Relaxed surfaces of Ag2CdSiSeS3 (Cm)

Miller indices refer to the conventional cell with roughly a = 8.1 Å, b = 8.0 Å, c = 7.1 Å, beta = 124.6°. A slab's termination, or an adsorbate's site, needn't be the most stable one. Unless it was free, the lattice is the bulk crystal's, which may come from another functional.

A (010) slab with H added as an adsorbate (6 Ag, 3 Cd, 1 H, 9 S, 3 Se and 3 Si atoms, net moment 1 μB), relaxed in r2SCAN with the first 14 atoms held:
25
Lattice="7.0549 0 0 -2.5784 6.6345 0 0 0 25.8729" pbc="T T F"
S 2.586 0.795 5.896
Ag 0.365 0.512 6.557
Se 1.289 4.472 7.557
Si 3.406 0.107 7.658
S 5.443 0.909 7.78
Cd -0.868 3.289 8.186
S 2.379 0.781 9.46
Ag 4.449 6.591 9.546
Ag 2.211 3.274 9.888
S 4.618 4.098 9.975
Cd 3.488 0.082 11.686
Se 5.915 1.143 11.686
Si 5.716 3.425 11.686
S 0.668 4.154 11.686
S 4.596 4.12 13.343
Ag 2.161 3.296 13.593
Ag 6.962 0.031 13.892
S 2.38 0.759 13.885
Si 3.433 0.018 15.625
Cd 5.547 3.455 15.701
Se 1.062 4.371 15.728
S 5.425 0.85 15.761
H 4.318 4.28 16.829
Ag -2.324 6.005 16.762
S 2.344 0.491 17.346

A (010) slab with H added as an adsorbate (6 Ag, 3 Cd, 1 H, 9 S, 3 Se and 3 Si atoms), relaxed in r2SCAN with the first 14 atoms held:
25
Lattice="7.0549 0 0 -2.5784 6.6345 0 0 0 25.8729" pbc="T T F"
S 2.586 0.795 5.896
Ag 0.365 0.512 6.557
Se 1.289 4.472 7.557
Si 3.406 0.107 7.658
S 5.443 0.909 7.78
Cd -0.868 3.289 8.186
S 2.379 0.781 9.46
Ag 4.449 6.591 9.546
Ag 2.211 3.274 9.888
S 4.618 4.098 9.975
Cd 3.488 0.082 11.686
Se 5.915 1.143 11.686
Si 5.716 3.425 11.686
S 0.668 4.154 11.686
S 4.658 4.149 13.396
Ag 2.282 3.165 13.655
Ag 0.051 0.179 13.891
S 2.601 0.538 14.144
Cd -0.408 3.039 14.668
Si 1.162 6.433 15.798
S 5.513 0.966 15.914
Se 1.537 4.257 16.104
Ag 0.443 0.184 16.879
H 2.719 1.627 17.576
S 2.67 0.285 17.714

A (010) slab with H added as an adsorbate (6 Ag, 3 Cd, 1 H, 9 S, 3 Se and 3 Si atoms), relaxed in r2SCAN with the first 14 atoms held:
25
Lattice="7.0549 0 0 -2.5784 6.6345 0 0 0 25.8729" pbc="T T F"
S 2.586 0.795 5.896
Ag 0.365 0.512 6.557
Se 1.289 4.472 7.557
Si 3.406 0.107 7.658
S 5.443 0.909 7.78
Cd -0.868 3.289 8.186
S 2.379 0.781 9.46
Ag 4.449 6.591 9.546
Ag 2.211 3.274 9.888
S 4.618 4.098 9.975
Cd 3.488 0.082 11.686
Se 5.915 1.143 11.686
Si 5.716 3.425 11.686
S 0.668 4.154 11.686
S 4.538 4.057 13.355
S 2.389 0.522 13.947
Ag 1.911 3.471 13.892
Ag 4.144 6.62 13.93
Cd -0.488 4.6 14.91
Si 3.407 1.013 15.83
Ag 0.259 2.148 15.892
S 5.453 0.54 16.039
S 2.622 2.861 16.411
Se -0.187 6.087 17.307
H 1.036 5.304 17.523

A (010) slab with H added as an adsorbate (6 Ag, 3 Cd, 1 H, 9 S, 3 Se and 3 Si atoms, net moment 1 μB), relaxed in r2SCAN with the first 14 atoms held:
25
Lattice="7.0549 0 0 -2.5784 6.6345 0 0 0 25.8729" pbc="T T F"
S 2.586 0.795 5.896
Ag 0.365 0.512 6.557
Se 1.289 4.472 7.557
Si 3.406 0.107 7.658
S 5.443 0.909 7.78
Cd -0.868 3.289 8.186
S 2.379 0.781 9.46
Ag 4.449 6.591 9.546
Ag 2.211 3.274 9.888
S 4.618 4.098 9.975
Cd 3.488 0.082 11.686
Se 5.915 1.143 11.686
Si 5.716 3.425 11.686
S 0.668 4.154 11.686
S 4.533 4.08 13.339
Ag 1.922 3.447 13.901
Ag 6.699 0.011 13.95
S 2.396 0.491 13.964
Cd -0.474 4.6 14.885
Si 3.394 1.008 15.851
Ag 0.24 2.163 15.907
S 5.44 0.524 16.077
S 2.636 2.877 16.396
Se -0.067 6.014 17.338
H -1.433 6.569 17.307

A (010) slab with H added as an adsorbate (6 Ag, 3 Cd, 1 H, 9 S, 3 Se and 3 Si atoms, net moment 1 μB), relaxed in HSE06+D4 with the first 14 atoms held:
25
Lattice="7.0549 0 0 -2.5784 6.6345 0 0 0 25.8729" pbc="T T F"
S 2.586 0.795 5.896
Ag 0.365 0.512 6.557
Se 1.289 4.472 7.557
Si 3.406 0.107 7.658
S 5.443 0.909 7.78
Cd -0.868 3.289 8.186
S 2.379 0.781 9.46
Ag 4.449 6.591 9.546
Ag 2.211 3.274 9.888
S 4.618 4.098 9.975
Cd 3.488 0.082 11.686
Se 5.915 1.143 11.686
Si 5.716 3.425 11.686
S 0.668 4.154 11.686
S 4.607 4.108 13.351
Ag 2.186 3.29 13.532
Ag 7.005 0.005 13.793
S 2.389 0.763 13.86
Si 0.894 6.606 15.521
Cd 5.553 3.383 15.635
S 5.444 0.794 15.681
Se 1.057 4.344 15.703
Ag 4.636 5.909 16.713
H 4.39 4.14 16.847
S 2.396 0.231 17.301

A (010) slab (6 Ag, 3 Cd, 9 S, 3 Se and 3 Si atoms), relaxed in HSE06+D4 with the first 14 atoms held:
24
Lattice="7.0549 0 0 -2.5784 6.6345 0 0 0 25.8729" pbc="T T F"
S 2.586 0.795 5.896
Ag 0.365 0.512 6.557
Se 1.289 4.472 7.557
Si 3.406 0.107 7.658
S 5.443 0.909 7.78
Cd -0.868 3.289 8.186
S 2.379 0.781 9.46
Ag 4.449 6.591 9.546
Ag 2.211 3.274 9.888
S 4.618 4.098 9.975
Cd 3.488 0.082 11.686
Se 5.915 1.143 11.686
Si 5.716 3.425 11.686
S 0.668 4.154 11.686
S 4.545 4.092 13.341
Ag -2.499 6.591 13.731
Ag 2.019 3.334 13.762
S 2.447 0.805 13.874
Cd -0.989 3.289 15.134
S 5.492 0.853 15.505
Si 3.428 0.161 15.689
Se 1.113 4.509 15.945
Ag 0.392 0.591 16.815
S 2.632 0.999 17.39
